Relaxed structures: amorphous Ni63Ta37

A learned potential made each cell by melting and quenching, and DFT then relaxed it at 0 K.

A cell of the glass, with its volume free (Ni62Ta36), relaxed in r2SCAN:
98
Lattice="10.8987 0 0 0 10.8987 0 0 0 10.8987" pbc="T T T"
Ta 2.788 1.288 0.12
Ni 5.299 1.805 0.27
Ni 2.307 8.595 0.428
Ni 3.648 6.627 0.493
Ni 10.56 0.523 0.701
Ni 9.52 2.92 0.787
Ni 8.329 5.22 0.756
Ni 5.993 6.293 0.814
Ni 10.726 4.98 1.026
Ni 6.491 10.082 1.076
Ta 7.713 1.312 1.226
Ni 3.904 10.299 1.184
Ni 9.642 7.134 1.567
Ni 1.105 7.05 1.712
Ni 3.702 3.153 1.842
Ta 0.796 2.648 1.892
Ni 2.157 5.001 1.93
Ta 6.28 3.739 1.958
Ta 9.062 9.534 2.043
Ta 1.246 10.231 2.208
Ni 3.228 7.992 2.455
Ni 2.74 1.233 2.73
Ta 5.181 0.957 2.761
Ta 4.506 5.743 2.825
Ta 7.514 6.486 2.786
Ni 9.612 1.245 2.875
Ta 5.583 8.714 2.862
Ta 8.748 3.731 3.031
Ni 0.177 8.259 3.411
Ta 10.614 5.657 3.536
Ni 3.408 10.013 3.575
Ni 7.062 2.118 4.015
Ni 4.744 3.153 4.118
Ta 2.37 3.678 4.098
Ta 7.514 10.515 4.146
Ni 0.887 1.009 4.223
Ni 10.725 3.189 4.236
Ta 2.142 6.602 4.188
Ni 8.931 8.011 4.152
Ni 10.133 10.244 4.271
Ni 6.523 4.858 4.451
Ni 4.068 8.102 4.984
Ni 5.211 10.305 5.081
Ni 8.631 5.843 5.224
Ta 1.494 9.257 5.176
Ta 3.124 0.965 5.283
Ta 6.649 7.594 5.367
Ta 9.507 1.419 5.597
Ni 8.186 3.566 5.58
Ta 4.379 5.532 5.639
Ni 10.87 7.009 5.764
Ni 7.104 1.057 6.231
Ni 1.125 2.448 6.155
Ni 1.772 4.947 6.168
Ta 9.136 9.241 6.318
Ta 5.823 3.101 6.389
Ni 0.456 0.021 6.614
Ni 3.405 3.178 6.567
Ta 10.346 4.243 6.57
Ni 2.413 7.209 6.663
Ni 6.697 5.492 6.922
Ni 4.652 0.955 7.196
Ta 6.315 9.817 7.18
Ni 4.798 7.409 7.285
Ta 3.414 9.536 7.304
Ta 9.042 6.542 7.593
Ni 8.654 0.231 7.9
Ni 10.382 2.054 7.903
Ni 8.146 3.307 7.97
Ta 0.629 8.594 8.022
Ta 2.067 1.174 8.133
Ni 0.693 6.062 8.052
Ni 6.968 7.697 8.208
Ta 3.374 5.149 8.277
Ni 1.373 3.635 8.354
Ni 5.893 4.084 8.642
Ni 9.086 8.867 8.849
Ta 6.553 1.501 8.947
Ni 4.001 2.572 9.011
Ni 2.923 7.552 9.05
Ni 10.716 10.832 9.169
Ni 7.602 5.559 9.403
Ni 5.293 6.441 9.384
Ni 4.492 0.092 9.491
Ta 9.947 4.172 9.522
Ni 6.749 9.849 9.51
Ni 2.203 9.976 9.53
Ni 8.963 1.674 9.781
Ni 9.875 6.688 9.965
Ni 0.541 2.074 10.122
Ta 1.425 6.111 10.392
Ta 4.766 8.691 10.361
Ni 7.282 3.363 10.481
Ni 8.64 10.358 10.623
Ni 2.147 3.759 10.688
Ta 4.589 4.329 10.769
Ta 7.707 7.777 10.781
Ta 10.806 8.905 10.833
